Relaxed structures from a DFT study of an adlayer of NO on Si-terminated C49-TiSi2(021) (axes a < c < b)

They can include metastable forms and reference structures, such as a clean host or a free molecule. Learned potentials proposed many of the starting structures, and made any amorphous part.

A slab (N7O7Si60Ti30), relaxed in rev-vdW-DF2 with the first 50 atoms held:
104
Lattice="11.7086 0 0 -1.6479 11.592 0 0 0 25" pbc="T T F"
Si 1.822 2.099 6
Si 10.859 4.418 6
Si 8.188 6.736 6
Si 5.517 9.055 6
Si 2.845 11.373 6
Si 8.806 2.053 6.371
Si 6.135 4.371 6.371
Si 3.464 6.689 6.371
Si 0.793 9.008 6.371
Si 9.83 11.326 6.371
Ti 7.108 0.096 7.026
Ti 4.437 2.414 7.026
Ti 1.766 4.732 7.026
Ti -0.906 7.051 7.026
Ti 8.132 9.369 7.026
Ti 11.299 2.226 7.299
Ti 8.627 4.544 7.299
Ti 5.956 6.863 7.299
Ti 3.285 9.181 7.299
Ti 0.614 11.499 7.299
Si 9.6 0.269 7.954
Si 6.929 2.587 7.954
Si 4.258 4.906 7.954
Si 1.586 7.224 7.954
Si -1.085 9.543 7.954
Si 4.876 0.222 8.325
Si 2.205 2.541 8.325
Si -0.466 4.859 8.325
Si 8.571 7.177 8.325
Si 5.9 9.496 8.325
Si 0.732 0.844 9.162
Si 9.77 3.162 9.162
Si 7.098 5.481 9.162
Si 4.427 7.799 9.162
Si 1.756 10.117 9.162
Si 7.717 0.797 9.533
Si 5.045 3.115 9.533
Si 2.374 5.434 9.533
Si -0.297 7.752 9.533
Si 8.74 10.07 9.533
Ti 3.347 1.158 10.188
Ti 0.676 3.477 10.188
Ti 9.713 5.795 10.188
Ti 7.042 8.114 10.188
Ti 4.371 10.432 10.188
Ti 10.209 0.97 10.46
Ti 7.538 3.289 10.46
Ti 4.866 5.607 10.46
Ti 2.195 7.926 10.46
Ti -0.476 10.244 10.46
Si 5.847 1.348 11.094
Si 3.179 3.642 11.124
Si 0.484 5.937 11.126
Si 9.543 8.295 11.115
Si 6.869 10.61 11.119
Si 1.141 1.293 11.485
Si 10.135 3.609 11.5
Si 7.447 5.947 11.525
Si 4.763 8.29 11.567
Si 2.25 10.562 11.607
Si 8.668 1.925 12.237
Si 3.305 6.489 12.188
Si 6.017 4.233 12.412
Si 9.711 11.22 12.364
Si 0.814 8.875 12.466
Si 3.934 1.802 12.723
Si 10.288 6.48 12.729
Si 4.718 10.951 12.658
Si 1.258 4.042 12.757
Si 7.585 8.753 12.875
Ti 11.248 2.145 13.301
Ti 8.522 4.48 13.342
Ti 0.517 11.409 13.349
Ti 5.797 6.769 13.424
Ti 6.511 1.78 13.639
Ti 3.802 4.388 13.612
Ti 10.108 9.011 13.581
Ti 7.394 11.444 13.58
Ti 1.123 6.483 13.732
N 3.452 6.449 13.972
Ti 3.273 8.427 14.249
Si 4.611 0.1 14.284
Si 2.192 2.374 14.346
Si 10.96 4.524 14.306
Si 8.546 7.014 14.337
Si 5.779 9.63 14.294
N 7.791 3.211 14.787
Si 9.636 11.565 14.816
N 10.205 1.324 14.887
N -0.255 10.287 14.856
N 7.657 0.705 14.987
Si 6.261 4.089 15.002
Si 0.681 8.789 14.95
N 5.043 8.305 15.136
N 0.547 5.687 15.247
O 6.282 10.92 15.384
O 5.795 7.092 15.481
O 2.139 8.85 15.703
Si 8.729 1.957 15.765
O -0.265 4.878 15.969
O -1.065 10.913 16.001
O 6.25 4.874 16.492
Si 5.812 6.333 17.096
O 8.887 2.228 17.268

A slab (N7O7Si60Ti30), relaxed in rev-vdW-DF2 with the first 50 atoms held:
104
Lattice="11.7086 0 0 -1.6479 11.592 0 0 0 25" pbc="T T F"
Si 1.822 2.099 6
Si 10.859 4.418 6
Si 8.188 6.736 6
Si 5.517 9.055 6
Si 2.845 11.373 6
Si 8.806 2.053 6.371
Si 6.135 4.371 6.371
Si 3.464 6.689 6.371
Si 0.793 9.008 6.371
Si 9.83 11.326 6.371
Ti 7.108 0.096 7.026
Ti 4.437 2.414 7.026
Ti 1.766 4.732 7.026
Ti -0.906 7.051 7.026
Ti 8.132 9.369 7.026
Ti 11.299 2.226 7.299
Ti 8.627 4.544 7.299
Ti 5.956 6.863 7.299
Ti 3.285 9.181 7.299
Ti 0.614 11.499 7.299
Si 9.6 0.269 7.954
Si 6.929 2.587 7.954
Si 4.258 4.906 7.954
Si 1.586 7.224 7.954
Si -1.085 9.543 7.954
Si 4.876 0.222 8.325
Si 2.205 2.541 8.325
Si -0.466 4.859 8.325
Si 8.571 7.177 8.325
Si 5.9 9.496 8.325
Si 0.732 0.844 9.162
Si 9.77 3.162 9.162
Si 7.098 5.481 9.162
Si 4.427 7.799 9.162
Si 1.756 10.117 9.162
Si 7.717 0.797 9.533
Si 5.045 3.115 9.533
Si 2.374 5.434 9.533
Si -0.297 7.752 9.533
Si 8.74 10.07 9.533
Ti 3.347 1.158 10.188
Ti 0.676 3.477 10.188
Ti 9.713 5.795 10.188
Ti 7.042 8.114 10.188
Ti 4.371 10.432 10.188
Ti 10.209 0.97 10.46
Ti 7.538 3.289 10.46
Ti 4.866 5.607 10.46
Ti 2.195 7.926 10.46
Ti -0.476 10.244 10.46
Si 5.818 1.286 11.178
Si 3.177 3.593 11.181
Si 0.506 6.033 11.217
Si 9.483 8.346 11.197
Si 6.872 10.638 11.185
Si 10.069 3.599 11.437
Si 7.485 5.929 11.447
Si 2.117 10.504 11.444
Si 1.168 1.308 11.501
Si 4.833 8.187 11.541
Si 8.654 1.788 12.281
Si 6.03 4.213 12.348
Si 3.296 6.5 12.343
Si 0.666 8.744 12.399
Si 9.729 11.284 12.374
Si 1.231 4.2 12.733
Si 7.562 8.823 12.724
Si 4.941 11.001 12.665
Si 3.894 1.762 12.827
Si 10.336 6.623 12.801
Ti 11.178 2.299 13.216
Ti 3.161 9.043 13.236
Ti 8.545 4.536 13.285
Ti 0.67 11.392 13.315
Ti 6.058 6.678 13.419
Ti 6.469 1.918 13.642
Ti 3.764 4.29 13.709
Ti 10.017 9.241 13.85
Si -0.653 4.796 14.303
Si 1.904 2.278 14.362
Ti 7.322 11.168 14.399
Si 8.967 2.315 14.528
N 7.838 6.073 14.527
Ti 1.761 6.147 14.565
N 2.219 10.647 14.647
Si -0.032 0.416 14.732
Si 6.134 4.16 14.719
Si 3.731 11.476 14.767
N 9.956 3.63 14.856
Si 8.252 7.763 14.924
Si 1.338 9.229 14.952
N 2.47 7.978 15.12
N 9.028 10.654 15.122
O 1.628 0.622 15.156
O 8.034 1.208 15.278
N 3.4 5.56 15.268
Si 4.02 7.173 15.349
O -0.214 9.244 15.289
O 6.644 5.713 15.355
O 0.233 5.538 15.46
Si 6.081 8.427 15.539
N 6.004 10.158 15.472
O 4.702 10.582 15.863
O 4.943 7.774 16.603

A slab (N7O7Si60Ti30), relaxed in rev-vdW-DF2 with the first 50 atoms held:
104
Lattice="11.7086 0 0 -1.6479 11.592 0 0 0 25" pbc="T T F"
Si 1.822 2.099 6
Si 10.859 4.418 6
Si 8.188 6.736 6
Si 5.517 9.055 6
Si 2.845 11.373 6
Si 8.806 2.053 6.371
Si 6.135 4.371 6.371
Si 3.464 6.689 6.371
Si 0.793 9.008 6.371
Si 9.83 11.326 6.371
Ti 7.108 0.096 7.026
Ti 4.437 2.414 7.026
Ti 1.766 4.732 7.026
Ti -0.906 7.051 7.026
Ti 8.132 9.369 7.026
Ti 11.299 2.226 7.299
Ti 8.627 4.544 7.299
Ti 5.956 6.863 7.299
Ti 3.285 9.181 7.299
Ti 0.614 11.499 7.299
Si 9.6 0.269 7.954
Si 6.929 2.587 7.954
Si 4.258 4.906 7.954
Si 1.586 7.224 7.954
Si -1.085 9.543 7.954
Si 4.876 0.222 8.325
Si 2.205 2.541 8.325
Si -0.466 4.859 8.325
Si 8.571 7.177 8.325
Si 5.9 9.496 8.325
Si 0.732 0.844 9.162
Si 9.77 3.162 9.162
Si 7.098 5.481 9.162
Si 4.427 7.799 9.162
Si 1.756 10.117 9.162
Si 7.717 0.797 9.533
Si 5.045 3.115 9.533
Si 2.374 5.434 9.533
Si -0.297 7.752 9.533
Si 8.74 10.07 9.533
Ti 3.347 1.158 10.188
Ti 0.676 3.477 10.188
Ti 9.713 5.795 10.188
Ti 7.042 8.114 10.188
Ti 4.371 10.432 10.188
Ti 10.209 0.97 10.46
Ti 7.538 3.289 10.46
Ti 4.866 5.607 10.46
Ti 2.195 7.926 10.46
Ti -0.476 10.244 10.46
Si 5.832 1.363 11.137
Si 3.188 3.654 11.115
Si 0.514 5.98 11.119
Si 6.854 10.596 11.143
Si 9.554 8.22 11.182
Si 1.097 1.262 11.445
Si 10.179 3.566 11.421
Si 7.541 5.965 11.521
Si 4.795 8.257 11.456
Si 2.121 10.561 11.498
Si 8.647 1.91 12.338
Si 6.042 4.353 12.363
Si 3.432 6.598 12.372
Si 0.612 8.885 12.362
Si 9.714 11.163 12.352
Si 3.921 1.818 12.696
Si 1.261 4.102 12.657
Si 10.443 6.373 12.805
Si 7.655 8.754 12.759
Si 4.9 11.21 12.787
Ti 11.234 2.168 13.249
Ti 8.754 4.369 13.258
Ti 5.896 6.875 13.346
Ti 0.557 11.554 13.286
Ti 3.244 9.147 13.363
Ti 3.808 4.272 13.635
Ti 1.305 6.63 13.626
Ti 6.233 2.214 13.747
Ti 10.085 8.993 13.684
Ti 7.416 11.39 13.741
Si 5.708 9.309 14.191
Si 4.706 0.115 14.347
Si 2.018 2.365 14.336
Si 8.528 6.923 14.275
N 10.228 3.43 14.562
N 1.812 8.376 14.694
Si -1.626 11.531 14.728
N 7.611 3.544 14.794
N 4.928 3.28 14.943
Si 6.464 4.82 14.949
N 2.743 5.706 14.881
Si 0.704 9.762 14.893
Si 8.874 2.317 14.979
Si 0.73 4.168 14.971
Si 3.982 6.951 14.987
N 6.842 10.552 15.232
O 7.217 6.329 15.258
O 3.119 8.405 15.461
N 9.772 9.902 15.502
O 10.907 4.238 15.638
O 1.479 5.602 15.622
O -0.714 9.062 15.632
O 6.071 9.631 15.874
O 5.349 4.265 16.046

A slab (N10O10Si60Ti30), relaxed in rev-vdW-DF2 with the first 50 atoms held:
110
Lattice="11.7086 0 0 -1.6479 11.592 0 0 0 25" pbc="T T F"
Si 1.822 2.099 6
Si 10.859 4.418 6
Si 8.188 6.736 6
Si 5.517 9.055 6
Si 2.845 11.373 6
Si 8.806 2.053 6.371
Si 6.135 4.371 6.371
Si 3.464 6.689 6.371
Si 0.793 9.008 6.371
Si 9.83 11.326 6.371
Ti 7.108 0.096 7.026
Ti 4.437 2.414 7.026
Ti 1.766 4.732 7.026
Ti -0.906 7.051 7.026
Ti 8.132 9.369 7.026
Ti 11.299 2.226 7.299
Ti 8.627 4.544 7.299
Ti 5.956 6.863 7.299
Ti 3.285 9.181 7.299
Ti 0.614 11.499 7.299
Si 9.6 0.269 7.954
Si 6.929 2.587 7.954
Si 4.258 4.906 7.954
Si 1.586 7.224 7.954
Si -1.085 9.543 7.954
Si 4.876 0.222 8.325
Si 2.205 2.541 8.325
Si -0.466 4.859 8.325
Si 8.571 7.177 8.325
Si 5.9 9.496 8.325
Si 0.732 0.844 9.162
Si 9.77 3.162 9.162
Si 7.098 5.481 9.162
Si 4.427 7.799 9.162
Si 1.756 10.117 9.162
Si 7.717 0.797 9.533
Si 5.045 3.115 9.533
Si 2.374 5.434 9.533
Si -0.297 7.752 9.533
Si 8.74 10.07 9.533
Ti 3.347 1.158 10.188
Ti 0.676 3.477 10.188
Ti 9.713 5.795 10.188
Ti 7.042 8.114 10.188
Ti 4.371 10.432 10.188
Ti 10.209 0.97 10.46
Ti 7.538 3.289 10.46
Ti 4.866 5.607 10.46
Ti 2.195 7.926 10.46
Ti -0.476 10.244 10.46
Si 5.831 1.379 11.147
Si 9.545 8.287 11.13
Si 6.876 10.627 11.088
Si 3.182 3.664 11.155
Si 0.519 5.929 11.159
Si 10.122 3.639 11.426
Si 1.179 1.27 11.475
Si 7.437 5.871 11.483
Si 4.755 8.218 11.527
Si 2.116 10.524 11.492
Si 8.632 1.957 12.223
Si 9.766 11.185 12.282
Si 0.646 8.865 12.377
Si 6.037 4.226 12.462
Si 3.39 6.499 12.476
Si 3.908 1.826 12.701
Si 10.252 6.45 12.705
Si 4.998 11.197 12.666
Si 1.333 4.087 12.758
Si 7.598 8.869 12.781
Ti 11.254 2.196 13.058
Ti 0.568 11.405 13.324
Ti 8.619 4.414 13.377
Ti 5.926 6.822 13.454
Ti 3.151 9.162 13.509
Ti 7.572 11.524 13.493
Ti 0.988 6.589 13.702
Ti 10.144 9.008 13.743
Ti 3.781 4.221 13.783
Ti 6.579 2.02 14.134
Si 4.65 0.132 14.224
Si 11.053 4.5 14.202
Si 8.342 6.952 14.241
Si 5.929 9.731 14.272
N 10.542 1.161 14.529
N 2.308 7.772 14.805
N 8.314 3.029 14.948
Si 6.409 4.851 14.935
N 4.612 8.885 14.916
N -0.399 10.325 14.893
Si 2.23 2.126 15.004
N 5.341 3.458 15.1
Si 3.536 6.482 15.089
N 3.237 0.599 15.247
N 0.381 5.729 15.193
N 9.555 8.105 15.205
N 8.014 0.666 15.261
O 4.942 7.507 15.354
Si 1.249 9.901 15.404
O 6.752 10.827 15.355
O 8.023 4.35 15.517
Si 9.355 1.733 15.658
Si 0.094 1.049 15.755
O 5.618 2.284 15.789
O -0.238 4.717 15.893
O 8.919 7.083 15.873
O 1.613 8.393 16.024
O -1.216 10.999 15.958
O 1.544 11.247 16.398
O 10.553 1.645 16.841

A slab (N10O10Si60Ti30), relaxed in rev-vdW-DF2 with the first 50 atoms held:
110
Lattice="11.7086 0 0 -1.6479 11.592 0 0 0 25" pbc="T T F"
Si 1.822 2.099 6
Si 10.859 4.418 6
Si 8.188 6.736 6
Si 5.517 9.055 6
Si 2.845 11.373 6
Si 8.806 2.053 6.371
Si 6.135 4.371 6.371
Si 3.464 6.689 6.371
Si 0.793 9.008 6.371
Si 9.83 11.326 6.371
Ti 7.108 0.096 7.026
Ti 4.437 2.414 7.026
Ti 1.766 4.732 7.026
Ti -0.906 7.051 7.026
Ti 8.132 9.369 7.026
Ti 11.299 2.226 7.299
Ti 8.627 4.544 7.299
Ti 5.956 6.863 7.299
Ti 3.285 9.181 7.299
Ti 0.614 11.499 7.299
Si 9.6 0.269 7.954
Si 6.929 2.587 7.954
Si 4.258 4.906 7.954
Si 1.586 7.224 7.954
Si -1.085 9.543 7.954
Si 4.876 0.222 8.325
Si 2.205 2.541 8.325
Si -0.466 4.859 8.325
Si 8.571 7.177 8.325
Si 5.9 9.496 8.325
Si 0.732 0.844 9.162
Si 9.77 3.162 9.162
Si 7.098 5.481 9.162
Si 4.427 7.799 9.162
Si 1.756 10.117 9.162
Si 7.717 0.797 9.533
Si 5.045 3.115 9.533
Si 2.374 5.434 9.533
Si -0.297 7.752 9.533
Si 8.74 10.07 9.533
Ti 3.347 1.158 10.188
Ti 0.676 3.477 10.188
Ti 9.713 5.795 10.188
Ti 7.042 8.114 10.188
Ti 4.371 10.432 10.188
Ti 10.209 0.97 10.46
Ti 7.538 3.289 10.46
Ti 4.866 5.607 10.46
Ti 2.195 7.926 10.46
Ti -0.476 10.244 10.46
Si 5.861 1.312 11.067
Si 3.129 3.686 11.114
Si 9.556 8.289 11.137
Si 6.897 10.629 11.107
Si 0.513 5.929 11.172
Si 10.155 3.634 11.447
Si 1.142 1.315 11.473
Si 7.417 5.912 11.485
Si 4.73 8.197 11.473
Si 2.139 10.551 11.495
Si 8.707 1.941 12.218
Si 0.707 8.901 12.37
Si 9.792 11.229 12.366
Si 5.994 4.23 12.52
Si 3.35 6.49 12.473
Si 4.97 11.086 12.613
Si 3.921 1.791 12.656
Si 10.233 6.448 12.71
Si 1.293 4.034 12.791
Si 7.646 8.915 12.803
Ti 11.185 2.146 13.163
Ti 8.571 4.432 13.314
Ti 0.612 11.512 13.304
N 5.021 2.983 13.4
Ti 5.803 6.975 13.488
Ti 3.224 9.134 13.463
Ti 7.588 11.578 13.634
Ti 6.699 1.833 13.739
Ti 0.96 6.617 13.7
Ti 10.209 8.967 13.728
Ti 3.666 4.334 13.969
Si 4.724 0.071 14.236
Si 11.007 4.5 14.236
Si 8.28 6.945 14.225
Si 5.948 9.765 14.273
N 4.824 8.569 14.684
N -0.145 10.16 14.737
N 8.172 3.035 14.761
N 2.3 7.825 14.833
N 10.459 1.301 14.932
Si 6.321 5.007 14.966
N 7.872 0.741 15.131
Si 2.343 2.119 15.141
N 0.364 5.764 15.193
Si 3.407 6.511 15.247
N 9.576 8.081 15.176
N 3.341 0.589 15.304
Si 0.364 0.856 15.324
O 7.867 4.367 15.365
Si 1.47 9.87 15.424
O 6.52 10.907 15.429
O 4.912 7.401 15.538
O 5.069 4.276 15.629
O -1.117 10.815 15.696
O 8.87 7.113 15.842
Si 9.062 1.887 15.884
O -0.289 4.797 15.907
O 1.723 8.404 16.15
O 1.584 11.225 16.433
O 9.271 2.242 17.359

A slab (N10O10Si60Ti30), relaxed in rev-vdW-DF2 with the first 50 atoms held:
110
Lattice="11.7086 0 0 -1.6479 11.592 0 0 0 25" pbc="T T F"
Si 1.822 2.099 6
Si 10.859 4.418 6
Si 8.188 6.736 6
Si 5.517 9.055 6
Si 2.845 11.373 6
Si 8.806 2.053 6.371
Si 6.135 4.371 6.371
Si 3.464 6.689 6.371
Si 0.793 9.008 6.371
Si 9.83 11.326 6.371
Ti 7.108 0.096 7.026
Ti 4.437 2.414 7.026
Ti 1.766 4.732 7.026
Ti -0.906 7.051 7.026
Ti 8.132 9.369 7.026
Ti 11.299 2.226 7.299
Ti 8.627 4.544 7.299
Ti 5.956 6.863 7.299
Ti 3.285 9.181 7.299
Ti 0.614 11.499 7.299
Si 9.6 0.269 7.954
Si 6.929 2.587 7.954
Si 4.258 4.906 7.954
Si 1.586 7.224 7.954
Si -1.085 9.543 7.954
Si 4.876 0.222 8.325
Si 2.205 2.541 8.325
Si -0.466 4.859 8.325
Si 8.571 7.177 8.325
Si 5.9 9.496 8.325
Si 0.732 0.844 9.162
Si 9.77 3.162 9.162
Si 7.098 5.481 9.162
Si 4.427 7.799 9.162
Si 1.756 10.117 9.162
Si 7.717 0.797 9.533
Si 5.045 3.115 9.533
Si 2.374 5.434 9.533
Si -0.297 7.752 9.533
Si 8.74 10.07 9.533
Ti 3.347 1.158 10.188
Ti 0.676 3.477 10.188
Ti 9.713 5.795 10.188
Ti 7.042 8.114 10.188
Ti 4.371 10.432 10.188
Ti 10.209 0.97 10.46
Ti 7.538 3.289 10.46
Ti 4.866 5.607 10.46
Ti 2.195 7.926 10.46
Ti -0.476 10.244 10.46
Si 5.832 1.372 11.149
Si 9.554 8.29 11.139
Si 6.893 10.632 11.113
Si 3.172 3.66 11.156
Si 0.517 5.923 11.169
Si 10.148 3.621 11.44
Si 1.15 1.306 11.475
Si 7.402 5.925 11.494
Si 4.758 8.189 11.488
Si 2.144 10.545 11.501
Si 8.68 1.948 12.234
Si 6.023 4.25 12.383
Si 0.711 8.871 12.362
Si 9.774 11.224 12.364
Si 3.372 6.49 12.472
Si 4.979 11.119 12.627
Si 3.913 1.805 12.676
Si 10.241 6.455 12.705
Si 1.298 4.042 12.771
Si 7.64 8.928 12.826
Ti 11.19 2.145 13.153
Ti 8.579 4.457 13.299
Ti 0.573 11.452 13.292
Ti 3.232 9.101 13.456
Ti 9.215 0.008 13.64
Ti 5.815 6.929 13.552
Ti 3.813 4.215 13.747
Ti 0.986 6.596 13.697
Ti 10.214 8.963 13.723
Ti 6.584 1.966 13.812
Si 4.721 0.085 14.198
Si 11.023 4.499 14.204
Si 8.288 6.935 14.26
Si 5.937 9.79 14.29
N 8.209 3.081 14.723
N 4.823 8.59 14.707
N 2.37 7.733 14.809
N -0.153 10.14 14.759
N 10.463 1.311 14.931
N 5.295 3.275 14.901
N 7.853 0.799 15.11
Si 2.391 2.115 15.104
Si 3.514 6.394 15.138
Si 6.189 4.812 15.157
N 0.341 5.766 15.182
N 9.604 8.052 15.172
N 3.336 0.553 15.264
Si 0.374 0.852 15.289
O 7.884 4.414 15.284
Si 1.482 9.825 15.396
O 6.469 10.963 15.436
O 4.95 7.407 15.514
O -1.107 10.822 15.711
Si 9.065 1.922 15.866
O -0.339 4.809 15.886
O 8.952 7.07 15.861
O 1.773 8.343 16.094
O 5.456 3.877 16.353
O 1.608 11.196 16.393
O 9.262 2.288 17.34

A slab (N10O10Si60Ti30), relaxed in rev-vdW-DF2 with the first 50 atoms held:
110
Lattice="11.7086 0 0 -1.6479 11.592 0 0 0 25" pbc="T T F"
Si 1.822 2.099 6
Si 10.859 4.418 6
Si 8.188 6.736 6
Si 5.517 9.055 6
Si 2.845 11.373 6
Si 8.806 2.053 6.371
Si 6.135 4.371 6.371
Si 3.464 6.689 6.371
Si 0.793 9.008 6.371
Si 9.83 11.326 6.371
Ti 7.108 0.096 7.026
Ti 4.437 2.414 7.026
Ti 1.766 4.732 7.026
Ti -0.906 7.051 7.026
Ti 8.132 9.369 7.026
Ti 11.299 2.226 7.299
Ti 8.627 4.544 7.299
Ti 5.956 6.863 7.299
Ti 3.285 9.181 7.299
Ti 0.614 11.499 7.299
Si 9.6 0.269 7.954
Si 6.929 2.587 7.954
Si 4.258 4.906 7.954
Si 1.586 7.224 7.954
Si -1.085 9.543 7.954
Si 4.876 0.222 8.325
Si 2.205 2.541 8.325
Si -0.466 4.859 8.325
Si 8.571 7.177 8.325
Si 5.9 9.496 8.325
Si 0.732 0.844 9.162
Si 9.77 3.162 9.162
Si 7.098 5.481 9.162
Si 4.427 7.799 9.162
Si 1.756 10.117 9.162
Si 7.717 0.797 9.533
Si 5.045 3.115 9.533
Si 2.374 5.434 9.533
Si -0.297 7.752 9.533
Si 8.74 10.07 9.533
Ti 3.347 1.158 10.188
Ti 0.676 3.477 10.188
Ti 9.713 5.795 10.188
Ti 7.042 8.114 10.188
Ti 4.371 10.432 10.188
Ti 10.209 0.97 10.46
Ti 7.538 3.289 10.46
Ti 4.866 5.607 10.46
Ti 2.195 7.926 10.46
Ti -0.476 10.244 10.46
Si 5.853 1.367 11.14
Si 0.529 5.96 11.144
Si 9.52 8.303 11.135
Si 6.847 10.596 11.126
Si 3.179 3.682 11.157
Si 7.471 5.91 11.447
Si 2.128 10.57 11.449
Si 1.107 1.276 11.469
Si 10.173 3.554 11.452
Si 4.822 8.264 11.55
Si 5.979 4.274 12.296
Si 0.688 8.878 12.323
Si 8.723 1.868 12.414
Si 3.41 6.572 12.406
Si 9.706 11.228 12.448
Si 3.925 1.861 12.688
Si 10.301 6.476 12.678
Si 7.539 8.739 12.732
Si 4.937 11.191 12.707
Si 1.328 4.208 12.756
Ti 8.638 4.488 13.168
Ti 0.591 11.436 13.241
Ti -0.275 2.306 13.345
Ti 3.131 9.227 13.334
Ti 5.968 6.702 13.413
Ti 1.109 6.7 13.708
Ti 10.167 8.931 13.732
Ti 7.372 11.114 13.71
Ti 6.428 2.265 13.772
Ti 3.744 4.373 13.956
Si 8.368 6.865 14.229
Si 5.581 9.32 14.2
Si 4.742 0.19 14.313
Si 11.048 4.61 14.275
Si 2.199 2.167 14.514
N -0.142 10.09 14.733
Si 9.429 2.047 14.802
N 7.721 3.8 14.807
N 2.536 7.907 14.819
Si 11.458 0.392 14.894
Si 3.874 6.773 15.022
N 3.164 0.682 15.121
N 5.101 3.284 15.056
N 5.683 7.817 15.126
Si 6.259 4.748 15.17
N 0.197 6.103 15.158
N 9.418 8.162 15.196
Si 1.5 9.995 15.401
N 9.751 0.43 15.483
O 7.906 2.496 15.483
N 2.986 5.021 15.586
O 7.172 10.956 15.63
O -1.106 10.767 15.702
O -0.611 5.269 15.886
O 8.715 7.21 15.89
O 1.96 8.538 16.079
O 4.828 7.41 16.259
O 5.527 3.852 16.399
O 1.447 11.403 16.351
O 2.585 5.118 16.726

A slab (N10O10Si60Ti30), relaxed in rev-vdW-DF2 with the first 50 atoms held:
110
Lattice="11.7086 0 0 -1.6479 11.592 0 0 0 25" pbc="T T F"
Si 1.822 2.099 6
Si 10.859 4.418 6
Si 8.188 6.736 6
Si 5.517 9.055 6
Si 2.845 11.373 6
Si 8.806 2.053 6.371
Si 6.135 4.371 6.371
Si 3.464 6.689 6.371
Si 0.793 9.008 6.371
Si 9.83 11.326 6.371
Ti 7.108 0.096 7.026
Ti 4.437 2.414 7.026
Ti 1.766 4.732 7.026
Ti -0.906 7.051 7.026
Ti 8.132 9.369 7.026
Ti 11.299 2.226 7.299
Ti 8.627 4.544 7.299
Ti 5.956 6.863 7.299
Ti 3.285 9.181 7.299
Ti 0.614 11.499 7.299
Si 9.6 0.269 7.954
Si 6.929 2.587 7.954
Si 4.258 4.906 7.954
Si 1.586 7.224 7.954
Si -1.085 9.543 7.954
Si 4.876 0.222 8.325
Si 2.205 2.541 8.325
Si -0.466 4.859 8.325
Si 8.571 7.177 8.325
Si 5.9 9.496 8.325
Si 0.732 0.844 9.162
Si 9.77 3.162 9.162
Si 7.098 5.481 9.162
Si 4.427 7.799 9.162
Si 1.756 10.117 9.162
Si 7.717 0.797 9.533
Si 5.045 3.115 9.533
Si 2.374 5.434 9.533
Si -0.297 7.752 9.533
Si 8.74 10.07 9.533
Ti 3.347 1.158 10.188
Ti 0.676 3.477 10.188
Ti 9.713 5.795 10.188
Ti 7.042 8.114 10.188
Ti 4.371 10.432 10.188
Ti 10.209 0.97 10.46
Ti 7.538 3.289 10.46
Ti 4.866 5.607 10.46
Ti 2.195 7.926 10.46
Ti -0.476 10.244 10.46
Si 5.846 1.372 11.143
Si 3.186 3.685 11.148
Si 0.532 5.961 11.145
Si 9.525 8.305 11.137
Si 6.844 10.599 11.135
Si 10.165 3.553 11.446
Si 1.103 1.262 11.455
Si 7.475 5.927 11.451
Si 4.813 8.27 11.538
Si 2.138 10.565 11.451
Si 5.999 4.287 12.279
Si 0.695 8.883 12.332
Si 8.703 1.871 12.412
Si 3.411 6.597 12.42
Si 9.699 11.235 12.452
Si 3.913 1.856 12.694
Si 10.314 6.474 12.688
Si 7.547 8.755 12.734
Si 4.917 11.189 12.71
Si 1.351 4.186 12.769
Ti 8.648 4.494 13.173
Ti 0.59 11.411 13.229
Ti -0.29 2.295 13.313
Ti 5.958 6.751 13.408
Ti 3.134 9.216 13.353
Ti 1.097 6.703 13.705
Ti 10.173 8.932 13.729
Ti 7.37 11.143 13.73
Ti 6.391 2.291 13.777
Ti 3.816 4.401 13.792
Si 8.37 6.871 14.223
Si 5.609 9.345 14.189
Si 4.721 0.201 14.339
Si -0.645 4.602 14.267
Si 2.124 2.106 14.515
N -0.16 10.109 14.731
Si 9.41 2.082 14.795
N 7.716 3.847 14.816
N 2.524 7.926 14.827
Si 11.444 0.425 14.904
N 5.115 3.342 15.057
Si 6.245 4.8 15.149
N 5.594 7.829 15.099
N 3.145 0.695 15.158
N 0.309 6.01 15.186
Si 3.771 6.671 15.154
N 9.457 8.134 15.194
N 2.649 3.695 15.349
Si 1.479 9.995 15.412
N 9.741 0.473 15.501
O 7.888 2.533 15.483
O -1.133 10.78 15.695
O 7.168 10.996 15.65
O -0.51 5.164 15.9
O 8.746 7.181 15.883
O 1.913 8.535 16.092
O 4.833 7.492 16.253
O 5.484 3.921 16.389
O 1.42 11.396 16.371
O 2.456 3.986 16.516
